Relaxed surfaces of Si3N2O3 (Cc)

Miller indices refer to the conventional cell with roughly a = 28.6 Å, b = 5.6 Å, c = 4.9 Å, beta = 100.0°. A slab's termination, or an adsorbate's site, needn't be the most stable one. Unless it was free, the lattice is the bulk crystal's, which may come from another functional.

A (110) slab (16 N, 24 O and 24 Si atoms), relaxed in r2SCAN with the first 23 atoms held:
64
Lattice="4.8885 0 0 2.3603 14.377 0 0 0 24.7624" pbc="T T F"
O 1.227 1.311 10.605
O 3.65 5.834 10.585
N 6.647 13.634 10.656
Si 3.427 14.079 10.699
Si 3.82 4.274 11.012
N 5.482 3.87 11.206
O 4.043 10.234 11.159
Si 5.616 10.15 11.515
Si 5.871 13.105 12.113
N 4.206 13.548 12.143
O 6.044 11.496 12.287
O 1.206 6.19 12.371
O 5.938 8.845 12.392
N 3.038 4.138 12.551
Si 1.376 4.585 12.574
Si 5.642 7.49 13.199
O 4.071 7.355 13.546
N 6.651 13.815 13.485
Si 3.427 13.417 13.683
Si 3.821 3.615 13.994
N 5.488 4.064 14.034
O 3.671 2.004 14.086
O 3.6 11.865 14.139
O 1.051 4.938 6.64
N 3.108 3.096 7.039
Si 1.608 3.566 7.317
Si 5.621 6.256 7.533
O 4.081 6.254 7.974
N 6.619 12.681 7.974
Si 3.807 2.513 8.445
N 0.602 2.989 8.545
Si 3.183 12.274 8.511
O 3.662 0.911 8.6
O 3.615 10.72 8.599
O 1.676 6.395 8.845
Si 5.9 13.731 9.056
Si 3.224 6.687 9.296
N 4.218 13.338 9.325
O 3.473 8.246 9.522
N 3.051 3.24 9.871
Si 3.177 9.787 9.87
Si 1.395 2.824 10.112
O 6.494 10.011 10.146
O 1.639 7.606 14.544
Si 3.499 0.488 14.599
N 1.833 0.113 14.784
Si 3.201 7.88 14.845
O 3.582 9.411 15.046
N 3.032 4.375 15.348
Si 3.314 10.955 15.46
Si 1.353 3.971 15.644
O 6.663 11.147 15.863
N 4.298 0.32 16.147
O 1.22 2.415 16.078
O 3.58 6.979 16.146
Si 1.089 0.805 16.24
Si 4.053 5.454 16.191
N 5.513 5.034 16.692
O 4.263 11.378 16.683
Si 5.785 11.156 17.254
Si 5.659 14.006 17.347
N 1.841 0.255 17.62
O 6.148 12.627 17.958
O 6.031 9.9 18.163

A (010) slab (32 N, 48 O and 48 Si atoms), relaxed in r2SCAN:
128
Lattice="4.8885 0 0 -0.1679 28.1995 0 0 0 26.3995" pbc="T T F"
O 0.963 4.212 6.611
N 3.135 2.486 6.791
O 1.205 23.823 6.775
N 4.044 25.757 6.78
O 1.097 21.096 6.904
Si 1.595 2.771 7.086
Si 0.628 25.249 7.161
Si 0.658 5.373 7.669
Si 0.858 22.446 7.66
O 3.428 28.19 7.824
Si 3.806 1.56 8.027
O 4.014 5.541 8.037
Si 3.303 26.564 8.018
N 0.614 1.989 8.21
O 4.228 22.745 8.21
N 1.61 26.175 8.223
O 1.619 5.468 8.944
O 1.734 22.623 9.043
Si 3.174 5.652 9.45
Si 3.272 22.555 9.48
N 3.072 1.978 9.574
N 4.038 26.238 9.593
Si 1.406 1.563 9.74
O 3.396 18.471 9.741
Si 0.825 26.601 9.721
O 3.607 9.762 9.899
N 1.635 11.695 9.871
N 0.574 16.621 9.902
O 1.189 -0.001 10.024
O 3.412 7.122 10.003
Si 3.959 17.053 10.22
O 3.569 21.127 10.197
Si 3.129 11.27 10.254
O 3.598 4.5 10.461
O 3.524 23.726 10.59
Si 3.832 2.888 10.813
Si 3.171 8.494 10.826
Si 3.149 19.707 10.774
Si 3.28 25.314 10.832
N 0.631 2.548 10.935
O 1.118 14.157 10.939
N 1.599 25.707 10.981
Si 0.937 12.561 11.116
Si 1.286 15.758 11.124
O 1.618 8.598 11.229
O 1.61 19.598 11.225
N 4.133 12.139 11.309
N 2.977 16.184 11.321
O 4.058 19.415 12.106
O 4.058 8.524 12.162
N 3.074 2.546 12.316
N 4.035 25.743 12.342
Si 1.391 2.916 12.464
Si 0.702 19.691 12.545
Si 0.823 25.364 12.482
Si 0.73 8.481 12.592
O 1.19 4.516 12.715
N 1.676 12.173 12.674
N 0.549 16.109 12.703
Si 3.343 12.569 12.83
Si 3.763 15.732 12.817
O 1.005 23.768 12.8
O 3.544 14.153 13.106
O 1.021 7.052 13.235
O 0.937 21.151 13.164
O 3.628 0.054 13.293
Si 3.847 1.632 13.582
O 1.089 9.669 13.599
Si 3.259 26.668 13.569
N 0.633 2.009 13.696
O 1.107 18.616 13.685
N 1.592 26.272 13.725
Si 0.646 22.581 13.807
Si 0.786 5.592 13.855
Si 0.906 11.264 13.917
Si 1.307 17.016 13.935
N 4.119 11.643 14.057
N 2.99 16.645 14.084
O 3.974 22.624 14.237
O 4.142 5.316 14.293
N 3.061 2.084 15.078
N 4.049 26.238 15.09
O 1.694 5.498 15.175
O 1.534 22.698 15.17
Si 1.37 1.659 15.275
Si 0.853 26.661 15.284
N 1.683 11.607 15.419
O 1.202 0.057 15.461
N 0.547 16.648 15.465
Si 3.233 5.608 15.625
Si 3.364 11.215 15.567
Si 3.748 16.988 15.587
Si 3.087 22.594 15.574
O 3.608 9.626 15.809
O 3.515 18.6 15.939
Si 3.045 25.37 16.146
Si 4.043 2.953 16.18
O 3.653 7.028 16.202
O 1.105 14.099 16.375
O 3.329 21.222 16.396
N 0.658 2.521 16.498
O 3.523 23.862 16.501
N 1.551 25.795 16.529
O 3.48 4.371 16.658
Si 0.909 12.501 16.678
Si 1.322 15.663 16.66
N 4.122 12.138 16.807
N 2.988 16.077 16.825
Si 3.356 8.456 16.919
Si 3.09 19.751 16.949
O 1.818 8.523 17.357
O 1.535 19.568 17.455
O 4.312 8.645 18.189
N 1.694 12.076 18.176
N 0.53 16.088 18.189
Si 3.386 12.465 18.382
Si 3.722 15.66 18.372
O 3.93 19.64 18.362
O 3.512 14.09 18.575
Si 0.942 8.346 18.74
Si 0.574 19.473 18.73
Si 0.712 11.149 19.239
Si 1.511 16.87 19.314
O 1.181 6.997 19.496
O 1.289 9.723 19.625
N 4.128 11.657 19.619
N 3.052 16.586 19.608
O 0.879 18.312 19.789

A (100) slab (8 N, 12 O and 12 Si atoms), relaxed in r2SCAN with the first 14 atoms held:
32
Lattice="4.8885 0 0 0 5.6192 0 0 0 27.8198" pbc="T T F"
O 3.684 1.865 11.3
O 1.239 3.754 11.3
O 1.683 0.513 12.317
O 4.127 5.106 12.317
Si 3.255 0.845 12.469
Si 0.811 4.774 12.469
O 3.578 1.45 13.92
O 1.134 4.169 13.92
Si 3.282 1.977 15.406
Si 0.838 3.642 15.406
O 1.711 2.291 15.607
O 4.155 3.328 15.607
O 3.734 0.911 16.52
O 1.29 4.709 16.52
O 1.292 0.903 6.753
Si 1.125 0.811 8.256
N 4.341 0.665 8.928
Si 3.512 4.858 8.855
N 1.87 4.904 8.953
N 4.33 3.454 9.231
N 1.859 2.071 9.286
Si 3.508 1.978 9.679
Si 1.113 3.541 9.69
Si 3.9 0.828 18.143
Si 1.406 4.895 18.133
N 0.656 0.742 18.546
N 3.074 4.975 18.598
N 3.064 2.146 18.877
N 0.647 3.526 18.855
Si 3.894 3.57 18.956
Si 1.395 2.008 19.562
O 1.246 1.935 21.068

A (310) slab (24 N, 36 O and 36 Si atoms), relaxed in r2SCAN with the first 46 atoms held:
96
Lattice="4.8885 0 0 2.3603 16.427 0 0 0 29.1378" pbc="T T F"
Si 5.871 14.649 11.128
Si 3.82 3.468 11.283
N 4.203 14.348 11.457
N 0.594 3.152 11.602
O 3.6 11.668 11.683
O 1.227 0.54 11.895
O 1.206 5.729 11.921
Si 5.642 7.231 12.265
Si 3.427 15.483 12.522
O 4.071 7.221 12.637
N 6.647 15.05 12.632
Si 1.376 4.286 12.651
N 3.038 3.856 12.779
Si 3.172 11.188 13.159
O 3.494 9.633 13.384
O 6.487 11.489 13.366
O 1.627 7.753 13.528
Si 3.198 8.086 13.695
N 4.206 15.467 14.061
N 5.488 4.284 14.201
O 4.043 12.016 14.246
Si 5.871 15.04 14.182
Si 3.821 3.847 14.314
Si 5.616 12.056 14.609
O 3.671 2.361 14.941
O 6.044 13.582 14.885
O 3.65 7.678 15.181
N 6.651 16.169 15.236
N 3.044 4.985 15.374
Si 3.427 15.861 15.556
Si 1.376 4.679 15.706
O 5.938 11.121 15.873
Si 3.511 1.106 15.951
Si 3.82 6.351 16.107
N 1.843 0.804 16.281
N 5.482 6.035 16.425
O 3.6 14.551 16.506
O 1.227 3.423 16.718
O 6.094 8.612 16.744
Si 5.642 10.115 17.088
Si 1.067 1.939 17.345
N 4.287 1.506 17.455
Si 1.376 7.169 17.474
O 4.071 10.104 17.46
N 3.038 6.739 17.602
Si 3.172 14.072 17.982
O 1.076 2.652 7.003
O 3.928 4.292 7.673
O 3.543 6.676 7.695
Si 5.433 3.966 7.76
N 3.143 0.994 7.965
Si 1.652 1.54 8.055
O 1.662 8.524 8.441
O 1.593 4.857 8.483
Si 3.159 5.434 8.834
Si 3.084 7.829 8.758
O 4.109 9.018 9.131
N 4.194 12.582 9.243
N 0.616 1.503 9.392
Si 3.835 0.942 9.492
Si 5.63 9.08 9.646
Si 5.643 12.113 9.741
O 2.862 6.713 9.912
O 6.147 10.614 9.855
O 3.775 4.522 10.08
O 6.173 15.874 10.107
N 6.64 13.243 10.478
N 3.076 2.033 10.642
Si 3.443 12.968 10.674
Si 1.412 1.803 10.947
O 5.823 8.286 11.037
O 3.485 12.497 18.1
O 6.506 14.436 18.157
O 1.625 10.591 18.361
Si 3.176 11.009 18.501
N 1.867 1.919 18.894
Si 3.539 1.357 19.012
O 4.098 14.886 19.017
Si 3.839 6.692 19.111
N 5.532 7.059 19.052
Si 5.656 14.737 19.571
O 3.584 5.177 19.668
O 6.01 16.422 19.773
O 3.61 10.612 20.03
Si 1.034 2.612 20.134
N 4.275 2.607 20.069
N 3.095 7.893 20.128
Si 1.431 7.654 20.539
Si 4.108 9.207 20.56
Si 3.546 4.034 20.824
O 5.997 13.846 20.759
N 1.862 3.673 21.129
N 5.54 8.927 21.22
O 1.528 6.34 21.612
Si 0.897 4.92 21.822
N 4.295 4.51 22.22

A (201) slab (24 N, 36 O and 36 Si atoms), relaxed in r2SCAN with the first 34 atoms held:
96
Lattice="5.6192 0 0 -2.8096 15.9315 0 0 0 26.6178" pbc="T T F"
Si 0.811 3.769 11.105
O -1.45 13.594 11.186
Si -0.812 7.589 11.507
Si -0.845 12.159 11.576
Si 3.606 2.681 11.677
N 3.494 8.663 11.823
N 0.684 8.329 11.995
O 3.72 1.174 12.277
O -1.035 6.251 12.392
O 0.513 12.431 12.418
Si 1.977 15.91 12.395
O -1.865 11.324 12.5
N 0.683 4.163 12.782
N 3.495 3.839 12.945
O 0.519 0.562 13.075
Si 3.61 9.818 13.097
Si -0.811 4.907 13.268
O 1.45 14.732 13.35
Si 0.812 8.727 13.671
Si 0.845 13.297 13.74
Si 2.013 3.819 13.84
N 2.125 9.801 13.986
N -0.684 9.467 14.158
O 1.899 2.312 14.44
Si 0.833 1.116 14.559
O 1.035 7.389 14.555
O -0.513 13.568 14.582
O 1.865 12.462 14.663
N -0.683 5.301 14.945
N 2.124 4.977 15.109
O 5.101 1.7 15.238
Si 2.009 10.956 15.26
Si 0.811 6.045 15.431
O -1.45 15.87 15.513
N 3.641 6.538 7.45
Si -0.803 5.432 7.63
O 1.78 14.652 7.618
N 0.769 5.752 7.821
O 3.382 11.977 7.767
Si 4.785 0.39 7.892
O 4.466 3.831 7.88
O 0.283 10.839 7.98
O 3.735 9.311 8.339
Si -1.31 10.759 8.329
Si 2.605 13.376 8.308
N 0.454 1.44 8.576
N 3.546 1.391 8.589
Si 3.659 7.574 8.726
Si 4.757 2.632 8.923
O -1.802 14.253 8.864
Si 0.878 6.421 9.318
Si 2.015 1.453 9.45
Si 0.95 11.205 9.433
O 1.583 12.69 9.376
N 2.169 7.56 9.633
N -0.62 7.31 9.833
O -0.615 11.347 10.106
O 2.117 0.062 10.308
O 1.809 10.19 10.275
O 1.067 5.212 10.429
Si -1.806 14.88 10.362
N 4.916 3.063 10.58
N 2.127 2.693 10.67
Si 2.007 8.62 10.933
O 2.371 15.391 10.886
Si -0.845 9.832 15.884
Si -0.859 14.447 15.895
Si 3.602 4.968 16.04
N 3.494 10.996 16.24
N 0.685 10.556 16.364
O -1.16 8.387 16.557
Si 4.831 2.223 16.704
O 3.874 3.5 16.673
O -2.061 13.769 16.698
O 0.483 14.443 16.79
N 0.536 6.266 17.12
O 0.698 2.429 17.327
O 4.022 1.043 17.419
N 3.325 5.983 17.396
Si -2.028 12.33 17.446
Si -0.979 7.108 17.628
Si 0.807 11.192 18.017
N 2.01 12.439 18.199
Si 0.789 13.748 18.233
Si 1.784 5.828 18.317
N -0.475 12.365 18.294
Si 1.105 2.58 18.895
Si 3.898 0.92 19.011
O 1.466 4.228 18.959
O 1.046 9.901 19.023
N -0.783 7.796 19.143
Si 0.77 8.304 19.238
O 0.992 15.14 19.2
O 2.444 1.688 19.37
N 1.858 7.105 19.445
O 5.288 1.777 19.555
